Relaxed point defects in CdSnSbP (Cc)

Each is one defect in a periodic cell, named by the atoms that it adds and removes. Nearby atoms may have rearranged, and its site needn't be the most stable one. Unless it was free, the lattice is the bulk crystal's, which may come from another functional.

One P vacancy (Cd12P11Sb12Sn12, charge +1), relaxed in r2SCAN+rVV10:
47
Lattice="4.346 8.8102 -6.0287 -4.346 8.8102 6.0287 8.8543 4.4051 6.1547" pbc="T T T"
Sn 2.946 12.288 -3.245
Cd 6.946 11.895 -2.647
Sb 2.361 9.987 -1.58
P 2.405 14.242 -1.589
P 2.244 5.494 -1.495
P 6.721 9.759 -1.385
Sn 0.347 14.172 -0.097
Cd 4.315 5.795 -0.034
Sn 0.241 5.166 0.093
Sn 4.623 9.802 0.053
Cd 8.788 10.064 0.131
Cd 4.3 14.552 0.078
Sn 9.073 14.266 0.167
Sb 0.198 7.662 1.404
P 0.206 12.168 1.494
Sb 0.174 16.508 1.516
P 4.523 7.765 1.561
Sb 4.59 12.149 1.574
P 8.943 12.158 1.591
P 4.591 16.576 1.59
Sb 9.169 16.544 1.784
Sn -1.851 12.309 2.98
Cd 6.561 7.596 3.099
Sn 2.471 7.83 3.051
Cd 2.233 11.886 3.061
Cd 10.98 11.992 3.142
Sn 6.931 12.22 3.128
Cd 6.654 16.35 3.114
Sn 2.526 16.602 3.059
Sb -1.902 9.921 4.457
P 6.723 5.518 4.607
P 2.398 9.843 4.597
Sb 2.373 14.261 4.577
P 6.779 14.262 4.616
Sb 6.794 18.721 4.616
Sb 2.352 5.531 4.657
Sb 6.761 9.885 4.682
Cd 8.891 5.446 5.893
Sn 0.357 9.788 6.102
Sn 4.72 14.191 6.124
Cd 8.843 14.548 6.102
Cd 4.394 10.025 6.205
Sb 0.232 12.207 7.506
P 4.596 12.154 7.637
Sb 4.624 16.525 7.669
Cd 6.7 11.903 9.101
Sn 2.548 12.268 9.131

One Sb vacancy (Cd12P12Sb11Sn12, charge +3), relaxed in r2SCAN+rVV10:
47
Lattice="4.346 8.8102 -6.0287 -4.346 8.8102 6.0287 8.8543 4.4051 6.1547" pbc="T T T"
Sn 2.37 12.595 -3.216
P 2.397 5.405 -1.511
P 6.767 9.863 -1.545
P 2.35 14.283 -1.407
Sn 0.315 5.409 -0.069
Cd 4.448 5.66 -0.011
Sn 0.229 14.267 0.024
Cd 4.467 14.544 0.035
Cd 8.794 10.176 0.086
Sn 9.125 14.211 0.058
Sn 5.16 9.749 0.326
P 0.137 3.417 1.532
Sb 0.278 7.737 1.479
P 4.585 7.684 1.547
P 0.207 12.193 1.495
Sb 0.205 16.644 1.547
Sb 4.56 12.155 1.56
P 8.929 12.219 1.621
P 4.565 16.559 1.559
Cd 10.993 11.586 2.894
Cd 2.214 3.152 3.02
Cd -2.103 7.505 2.989
Cd 2.205 11.823 3.047
Sn -1.854 12.163 3.006
Cd 6.667 7.467 3.094
Sn 2.565 7.832 3.105
Cd 6.556 16.321 3.122
Sn 2.551 16.558 3.079
Sn 6.904 12.215 3.151
Sb 2.44 14.207 4.544
P 6.821 5.443 4.611
Sb 2.436 5.461 4.566
Sb -1.993 9.839 4.562
P 2.407 9.842 4.613
Sb 6.791 9.846 4.615
P 6.754 14.273 4.601
Sb 6.783 18.687 4.599
Cd 8.825 5.782 6.147
Sn 0.348 9.793 6.102
Cd 4.451 10.216 6.104
Sn 4.727 14.208 6.148
Cd 8.57 14.509 6.318
Sb 4.546 7.741 7.609
Sb 0.239 12.15 7.584
Sb 4.656 16.586 7.615
P 4.657 12.185 7.678
Sn 2.579 12.222 9.13

One interstitial P atom (Cd12P13Sb12Sn12, charge +3), relaxed in r2SCAN+rVV10:
49
Lattice="4.346 8.8102 -6.0287 -4.346 8.8102 6.0287 8.8543 4.4051 6.1547" pbc="T T T"
Cd 2.188 7.497 -3.018
Sn 2.49 12.104 -2.99
Cd 6.622 11.878 -2.842
P 2.396 14.194 -1.514
Sb 2.381 9.788 -1.406
P 6.747 9.803 -1.424
P 2.285 5.248 -1.325
Sn 0.309 14.224 -0.059
P 2.237 3.364 -0.036
Cd 4.501 5.806 0.029
Cd 4.39 14.524 0.041
Sn 0.089 5.653 0.084
Sn 4.737 9.793 0.11
Cd 8.779 10.209 0.068
Sn 9.099 14.214 0.139
P 0.385 3.433 1.366
P 0.273 12.202 1.46
Sb 4.594 12.169 1.545
P 4.601 7.767 1.602
P 8.981 12.172 1.648
Sb 0.214 16.52 1.56
P 4.605 16.54 1.553
Sb 0.165 7.95 1.651
Sn -1.858 12.236 2.776
Cd 2.261 11.828 3.039
Cd 6.655 7.489 3.114
Sn 2.574 7.789 3.108
Sn 6.911 12.249 3.103
Cd 6.638 16.315 3.086
Sn 2.575 16.602 3.075
Sb -1.913 9.936 4.477
Sb 2.421 14.218 4.515
Sb 2.422 5.455 4.616
P 6.777 5.459 4.632
P 2.477 9.83 4.585
Sb 6.734 9.893 4.576
P 6.786 14.279 4.598
Sb 6.784 18.668 4.62
Sn 0.454 9.736 6.086
Sn 4.738 14.23 6.084
Cd 8.789 14.603 6.097
Cd 8.781 5.605 6.16
Cd 4.457 10.149 6.155
Sb 0.229 12.122 7.549
Sb 4.588 16.602 7.546
P 4.577 12.22 7.627
Sb 4.681 7.766 7.651
Cd 6.58 11.688 9.056
Sn 2.592 12.237 9.189

One interstitial Sn atom (Cd12P12Sb12Sn13, charge +2), loosely relaxed in r2SCAN+rVV10:
49
Lattice="4.346 8.8102 -6.0287 -4.346 8.8102 6.0287 8.8543 4.4051 6.1547" pbc="T T T"
Sn 2.454 11.994 -2.813
P 2.483 5.486 -1.574
P 6.739 9.842 -1.478
P 2.311 14.229 -1.513
Sb 2.362 9.666 -1.34
Sn 0.449 5.386 -0.108
Sn 0.287 14.222 0.031
Cd 4.363 14.535 0.011
Cd 4.458 5.694 0.056
Sn 4.758 9.747 0.099
Cd 8.745 10.135 0.071
Sn 9.072 14.169 0.054
P 0.091 3.395 1.548
Sb 0.204 7.756 1.497
Sb 4.575 12.146 1.508
P 0.188 12.167 1.496
Sb 0.212 16.566 1.531
P 4.605 7.713 1.592
P 8.946 12.163 1.597
P 4.549 16.545 1.556
Sb 8.964 16.498 1.633
Cd 2.188 3.058 3.007
Cd 2.23 11.916 2.992
Sn -1.85 12.252 2.979
Cd 6.644 7.395 3.081
Sn 2.541 7.734 3.053
Cd 11.013 11.895 3.051
Sn 6.893 12.267 3.068
Cd 6.557 16.331 3.105
Sn 2.532 16.594 3.094
Cd -2.082 7.868 3.331
P 2.222 9.823 4.45
Sb 6.825 9.859 4.53
Sb 2.377 5.408 4.567
P 6.801 5.402 4.629
Sb 2.437 14.227 4.577
P 6.803 14.273 4.594
Sb 6.793 18.638 4.676
Sb -2.044 10.134 4.775
Cd 4.187 10.179 5.904
Sn 4.779 14.212 6.109
Cd 8.798 14.559 6.144
Sn 0.352 9.813 6.166
Cd 8.7 5.731 6.264
Sn 6.588 10.064 7.591
Sb 0.279 12.167 7.641
Sb 4.642 16.56 7.618
P 4.687 12.166 7.661
Sn 2.605 12.15 9.194

One interstitial Sn atom (Cd12P12Sb12Sn13, charge +1, atomic moments summing to 0.5 μB), relaxed in r2SCAN+rVV10:
49
Lattice="4.346 8.8102 -6.0287 -4.346 8.8102 6.0287 8.8543 4.4051 6.1547" pbc="T T T"
Sn 2.398 11.829 -2.678
P 2.684 5.558 -1.76
P 6.701 9.863 -1.491
P 2.299 14.143 -1.467
Sb 2.298 9.501 -1.206
Sn 0.682 5.383 -0.219
Cd 8.728 10.144 0.04
Sn 0.263 14.238 0.03
Cd 4.342 14.519 0.043
Cd 4.496 5.668 0.067
Sn 4.746 9.718 0.122
Sn 9.025 14.175 0.071
Sb 0.275 16.668 1.404
Sb 0.18 7.708 1.504
Sb 4.594 12.125 1.531
P 0.216 12.169 1.478
P -0.063 3.494 1.58
P 4.609 7.691 1.621
P 8.932 12.155 1.591
Sb 8.99 16.494 1.648
P 4.542 16.551 1.56
Cd 11.091 11.976 2.912
Cd 2.045 3.085 3.006
Cd 2.24 11.9 3.01
Sn -1.812 12.25 2.952
Cd 6.654 7.441 3.112
Sn 2.518 7.764 3.063
Sn 6.901 12.25 3.11
Cd 6.572 16.353 3.092
Sn 2.51 16.611 3.079
Cd -2.172 7.743 3.323
P 2.271 9.836 4.513
Sb 2.343 5.431 4.565
P 6.749 5.419 4.638
Sb 6.892 9.867 4.585
Sb 2.457 14.24 4.563
P 6.782 14.292 4.594
Sb 6.78 18.685 4.644
Sb -2.061 10.091 4.707
Cd 4.255 10.2 5.991
Sn 4.761 14.236 6.132
Cd 8.678 5.897 6.2
Sn 0.325 9.814 6.15
Cd 8.73 14.533 6.197
Sn 6.814 9.875 7.599
Sb 4.648 16.595 7.623
Sb 0.18 12.147 7.661
P 4.658 12.194 7.668
Sn 2.563 12.209 9.149

Cd in place of one Sb atom (Cd13P12Sb11Sn12, charge -2, atomic moments summing to 0.5 μB), relaxed in r2SCAN+rVV10:
48
Lattice="4.346 8.8102 -6.0287 -4.346 8.8102 6.0287 8.8543 4.4051 6.1547" pbc="T T T"
Sb 4.406 7.824 -4.34
Sn 2.486 12.121 -2.809
P 2.369 5.368 -1.482
Cd 2.339 9.696 -1.514
P 2.342 14.325 -1.507
P 6.821 9.86 -1.423
Sn 4.653 9.636 -0.065
Cd 4.381 14.502 0.033
Cd 0.022 1.374 0.121
Sn 0.334 5.45 0.053
Cd 4.393 5.739 0.075
Cd 8.865 10.125 0.064
Sn 0.352 14.296 0.063
Sn 9.107 14.261 0.117
Sb 4.603 12.045 1.428
P 0.205 12.115 1.397
Sb 0.237 7.875 1.475
P 4.547 16.571 1.543
P 0.115 3.463 1.579
P 8.923 12.185 1.575
P 4.677 7.726 1.65
Cd 2.254 11.896 2.944
Cd 2.187 3.075 3.046
Cd -2.12 7.528 2.964
Sn -1.799 12.173 2.999
Cd 6.636 16.341 3.018
Sn 2.563 7.825 3.056
Sn 6.857 12.224 3.063
Sn 2.513 16.666 3.079
Cd 6.709 7.489 3.176
Cd 10.821 11.801 3.232
P 2.405 9.887 4.548
Sb 2.355 14.263 4.52
Sb 2.423 5.474 4.573
Sb -2.016 9.854 4.571
Sb 6.84 9.908 4.642
P 6.707 14.283 4.551
Sb 6.882 18.679 4.624
P 6.853 5.434 4.684
Cd 8.837 14.544 5.907
Sn 0.357 9.805 6.067
Cd 4.44 10.128 6.101
Sn 4.693 14.219 6.087
Sb 0.25 12.148 7.607
P 4.636 12.19 7.622
Sb 4.677 16.563 7.633
Sb 4.705 7.803 7.661
Sn 2.603 12.231 9.161
